Relaxed structures: I4/mmm Ca2ZnN2(001) on P-421m AgYTe2(001)

4 cells of Ca2ZnN2(001) on 1 of AgYTe2(001), with [100] along [100]; the film is strained by +0.0% and +0.0% in the plane and +0.0% along its normal. The learned potential PET-MAD placed the film on the substrate, for up to three pairs of terminations. DFT then relaxed up to 6 Å on each side of the interface, with the rest of the substrate held and the rest of the film rigid, and the same atoms of each slab alone.

The interface (10 Ag, 32 Ca, 32 N, 20 Te, 10 Y and 16 Zn atoms), relaxed in r2SCAN+rVV10:
120
Lattice="7.1244 0 0 0 7.1244 0 0 0 60.48" pbc="T T F"
Te 2.019 1.553 6.924
Te 5.11 5.587 6.923
Y 7.122 3.567 7.783
Ag 0.001 0.004 8.285
Ag 3.559 3.57 8.277
Y 3.564 0.001 9.088
Te 5.609 2.054 9.753
Te 1.514 5.077 9.754
Te 2.12 1.442 11.62
Te 5.004 5.682 11.62
Y 0 3.562 12.007
Ag 0 0 12.944
Ag 3.562 3.562 12.944
Y 3.562 0 13.881
Te 5.682 2.12 14.268
Te 1.442 5.004 14.268
Te 2.12 1.442 16.254
Te 5.004 5.682 16.254
Y 0 3.562 16.64
Ag 0 0 17.578
Ag 3.562 3.562 17.578
Y 3.562 0 18.515
Te 5.682 2.12 18.902
Te 1.442 5.004 18.902
Te 2.12 1.442 20.887
Te 5.004 5.682 20.887
Y 0 3.562 21.274
Ag 0 0 22.211
Ag 3.562 3.562 22.211
Y 3.562 0 23.149
Te 5.677 2.102 23.495
Te 1.459 5.01 23.495
Te 5.066 5.618 25.458
Te 2.237 1.323 25.704
Y 0.095 3.466 25.768
Ag 6.979 0.198 26.677
Ag 3.361 3.706 26.679
Te 5.506 2.243 27.93
Te 1.316 5.179 27.931
Y 3.922 6.763 28.116
N 4.098 6.587 30.333
Ca 6.051 4.623 30.454
Ca 2.223 1.335 30.681
Ca 5.97 1.266 30.742
Ca 2.29 4.715 30.743
N 0.568 2.992 31.026
N 4.1 3.023 31.072
N 0.541 6.587 31.073
Zn 4.144 6.539 32.315
Zn 0.55 3.007 32.827
Zn 4.118 3.019 32.864
Zn 0.538 6.564 32.864
N 4.121 6.559 34.149
N 0.554 3.001 34.633
N 4.123 2.997 34.682
N 0.557 6.556 34.682
Ca 2.335 1.221 34.77
Ca 5.903 1.223 34.78
Ca 2.332 4.777 34.78
Ca 5.903 4.777 34.769
Ca 0.557 2.998 36.979
Ca 4.119 2.998 36.979
Ca 0.557 6.561 36.979
Ca 4.119 6.561 36.979
N 2.338 1.217 37.191
N 5.9 1.217 37.191
N 2.338 4.78 37.191
N 5.9 4.78 37.191
Zn 2.338 1.217 39.018
Zn 5.9 1.217 39.018
Zn 2.338 4.78 39.018
Zn 5.9 4.78 39.018
N 2.338 1.217 40.845
N 5.9 1.217 40.845
N 2.338 4.78 40.845
N 5.9 4.78 40.845
Ca 0.557 2.998 41.058
Ca 4.119 2.998 41.058
Ca 0.557 6.561 41.058
Ca 4.119 6.561 41.058
Ca 2.338 1.217 43.246
Ca 5.9 1.217 43.246
Ca 2.338 4.78 43.246
Ca 5.9 4.78 43.246
N 0.557 2.998 43.458
N 4.119 2.998 43.458
N 0.557 6.561 43.458
N 4.119 6.561 43.458
Zn 0.557 2.998 45.285
Zn 4.119 2.998 45.285
Zn 0.557 6.561 45.285
Zn 4.119 6.561 45.285
N 0.557 2.998 47.112
N 4.119 2.998 47.112
N 0.557 6.561 47.112
N 4.119 6.561 47.112
Ca 2.338 1.217 47.325
Ca 5.9 1.217 47.325
Ca 2.338 4.78 47.325
Ca 5.9 4.78 47.325
Ca 0.557 2.998 49.492
Ca 4.119 2.998 49.492
Ca 0.557 6.56 49.492
Ca 4.119 6.56 49.492
N 2.34 1.215 49.695
N 5.902 1.215 49.695
N 2.34 4.778 49.695
N 5.902 4.778 49.695
Zn 2.339 1.219 51.514
Zn 5.901 1.219 51.514
Zn 2.339 4.781 51.514
Zn 5.901 4.781 51.514
N 2.336 1.22 53.341
N 5.898 1.22 53.341
N 2.336 4.782 53.341
N 5.898 4.782 53.341
Ca 0.558 3 53.583
Ca 4.12 3 53.583
Ca 0.558 6.562 53.583
Ca 4.12 6.562 53.583

The strained slab of I4/mmm Ca2ZnN2(001) alone (32 Ca, 32 N and 16 Zn atoms), relaxed in r2SCAN+rVV10:
80
Lattice="7.1244 0 0 0 7.1244 0 0 0 36" pbc="T T F"
Ca 2.332 1.223 6.584
Ca 5.894 1.222 6.584
Ca 2.333 4.785 6.584
Ca 5.895 4.784 6.584
N 0.55 3.004 6.795
N 4.112 3.004 6.795
N 0.55 6.566 6.795
N 4.112 6.566 6.795
Zn 0.553 3.002 8.621
Zn 4.115 3.002 8.621
Zn 0.553 6.564 8.621
Zn 4.115 6.564 8.621
N 0.556 2.999 10.441
N 4.118 2.999 10.441
N 0.556 6.561 10.441
N 4.118 6.561 10.441
Ca 2.337 1.218 10.657
Ca 5.899 1.218 10.657
Ca 2.337 4.781 10.657
Ca 5.899 4.781 10.657
Ca 0.556 2.999 12.828
Ca 4.118 2.999 12.828
Ca 0.556 6.561 12.828
Ca 4.118 6.561 12.828
N 2.337 1.218 13.041
N 5.899 1.218 13.041
N 2.337 4.78 13.041
N 5.899 4.78 13.041
Zn 2.337 1.218 14.868
Zn 5.899 1.218 14.868
Zn 2.337 4.78 14.868
Zn 5.899 4.78 14.868
N 2.337 1.218 16.695
N 5.899 1.218 16.695
N 2.337 4.78 16.695
N 5.899 4.78 16.695
Ca 0.556 2.999 16.907
Ca 4.118 2.999 16.907
Ca 0.556 6.561 16.907
Ca 4.118 6.561 16.907
Ca 2.337 1.218 19.095
Ca 5.899 1.218 19.095
Ca 2.337 4.78 19.095
Ca 5.899 4.78 19.095
N 0.556 2.999 19.308
N 4.118 2.999 19.308
N 0.556 6.561 19.308
N 4.118 6.561 19.308
Zn 0.556 2.999 21.135
Zn 4.118 2.999 21.135
Zn 0.556 6.561 21.135
Zn 4.118 6.561 21.135
N 0.556 2.999 22.962
N 4.118 2.999 22.962
N 0.556 6.561 22.962
N 4.118 6.561 22.962
Ca 2.337 1.218 23.174
Ca 5.899 1.218 23.174
Ca 2.337 4.78 23.174
Ca 5.899 4.78 23.174
Ca 0.556 2.998 25.341
Ca 4.119 2.998 25.341
Ca 0.556 6.561 25.341
Ca 4.119 6.561 25.341
N 2.339 1.216 25.544
N 5.902 1.216 25.544
N 2.339 4.778 25.544
N 5.902 4.778 25.544
Zn 2.338 1.22 27.364
Zn 5.901 1.22 27.364
Zn 2.338 4.782 27.364
Zn 5.901 4.782 27.364
N 2.335 1.221 29.19
N 5.897 1.221 29.19
N 2.335 4.783 29.19
N 5.897 4.783 29.19
Ca 0.557 3.001 29.433
Ca 4.12 3.001 29.433
Ca 0.557 6.563 29.433
Ca 4.12 6.563 29.433
